Relaxed structures: In0.8125Ga0.1875As0.8125Sb0.1875/InAs on InAs(001)

Each layer is strained to the substrate's lattice, and an alloy is one quasirandom cell.

Bulk In0.8125Ga0.1875As0.8125Sb0.1875, strained in its (001) plane (13 As, 3 Ga, 13 In and 3 Sb atoms), relaxed in r2SCAN+rVV10:
32
Lattice="8.6069 0 0 0 8.6069 0 0 0 12.1821" pbc="T T T"
In 8.506 4.358 0.629
In 4.422 4.371 0.655
In 8.576 8.565 0.735
In 4.341 8.551 0.761
As 2.14 0.014 2.234
Sb 2.146 4.288 2.228
As 6.482 4.4 2.318
As 6.477 8.515 2.316
Ga 6.536 6.476 3.699
In 6.463 2.135 3.786
In 2.047 6.54 3.801
In 2.152 2.067 3.896
Sb 4.416 6.478 5.239
As 8.465 6.489 5.243
As 4.342 2.103 5.385
As 8.573 2.117 5.386
In 8.495 4.352 6.797
In 4.41 4.257 6.883
In 8.568 8.554 6.903
In 4.326 0.015 6.989
Sb 2.13 4.382 8.451
As 6.475 4.392 8.493
As 2.128 8.519 8.467
As 6.47 8.522 8.487
In 6.468 2.138 9.898
Ga 2.154 6.539 9.948
Ga 6.458 6.48 9.874
In 2.142 2.065 10.009
As 8.583 6.497 11.249
As 4.334 6.498 11.252
As 8.561 2.124 11.45
As 4.352 2.125 11.454

A superlattice of the two layers (43 As, 4 Ga, 44 In and 5 Sb atoms), relaxed in r2SCAN:
96
Lattice="8.6069 0 0 0 8.6069 0 0 0 36.5314" pbc="T T T"
In 4.433 4.32 0.738
In 8.498 4.29 0.689
In 8.599 0.018 0.76
In 4.326 8.593 0.807
As 2.138 0.048 2.287
Sb 2.141 4.254 2.282
As 6.487 8.541 2.335
As 6.491 4.372 2.385
Ga 6.542 6.486 3.715
In 2.039 6.54 3.809
In 6.467 2.122 3.856
In 2.155 2.065 3.981
Sb 4.413 6.482 5.249
As 8.466 6.493 5.267
As 4.35 2.101 5.447
As 8.573 2.116 5.449
In 8.499 4.362 6.835
In 4.416 4.271 6.912
In 8.568 8.546 6.944
In 4.327 0 7.024
Sb 2.137 4.388 8.483
As 6.478 4.398 8.523
As 2.131 8.519 8.498
As 6.47 8.52 8.52
In 6.466 2.141 9.927
Ga 6.462 6.482 9.902
In 2.144 2.066 10.038
Ga 2.157 6.545 9.975
As 4.339 6.501 11.268
As 8.583 6.5 11.268
As 4.354 2.124 11.485
As 8.559 2.122 11.475
In 8.512 4.364 12.822
In 4.419 4.382 12.85
In 8.562 8.558 12.941
In 4.357 8.542 12.964
Sb 2.147 4.309 14.419
As 2.142 8.604 14.409
As 6.482 4.413 14.496
As 6.476 8.504 14.544
Ga 6.533 6.451 15.926
In 2.155 2.058 16.037
In 6.458 2.163 15.959
In 2.044 6.551 16.009
As 4.326 2.131 17.524
As 8.587 2.136 17.515
Sb 4.404 6.467 17.468
As 8.472 6.469 17.467
In 8.579 4.311 19.004
In 8.548 8.598 19.038
In 4.343 0.067 19.134
In 4.311 4.226 19.098
As 2.119 0 20.548
As 6.474 0.02 20.65
As 2.118 4.3 20.552
As 6.472 4.28 20.595
In 2.119 2.149 22.081
In 6.453 6.439 22.108
In 2.144 6.455 22.076
In 6.478 2.165 22.153
As 4.281 2.154 23.603
As 0.004 6.452 23.616
As 4.291 6.452 23.607
As 0.015 2.154 23.658
In 4.296 0.001 25.126
In 4.294 4.301 25.129
In 0.002 8.595 25.147
In 0.004 4.314 25.151
As 2.155 4.307 26.658
As 6.448 4.306 26.652
As 2.155 8.603 26.659
As 6.448 8.604 26.652
In 2.152 2.154 28.168
In 6.455 2.151 28.17
In 2.153 6.452 28.174
In 6.453 6.455 28.177
As 0.004 2.156 29.687
As 4.3 2.156 29.686
As 0.005 6.45 29.694
As 4.299 6.45 29.691
In 0.023 0.003 31.201
In 4.285 0 31.194
In 0.005 4.3 31.219
In 4.302 4.303 31.212
As 2.159 4.296 32.746
As 6.453 4.307 32.728
As 6.453 8.601 32.674
As 2.159 0.007 32.75
In 6.442 2.123 34.199
In 6.459 6.482 34.221
In 2.173 2.157 34.288
In 2.157 6.451 34.262
As 8.57 2.134 35.729
As 4.351 2.135 35.792
As 4.328 6.474 35.764
As 8.594 6.475 35.756
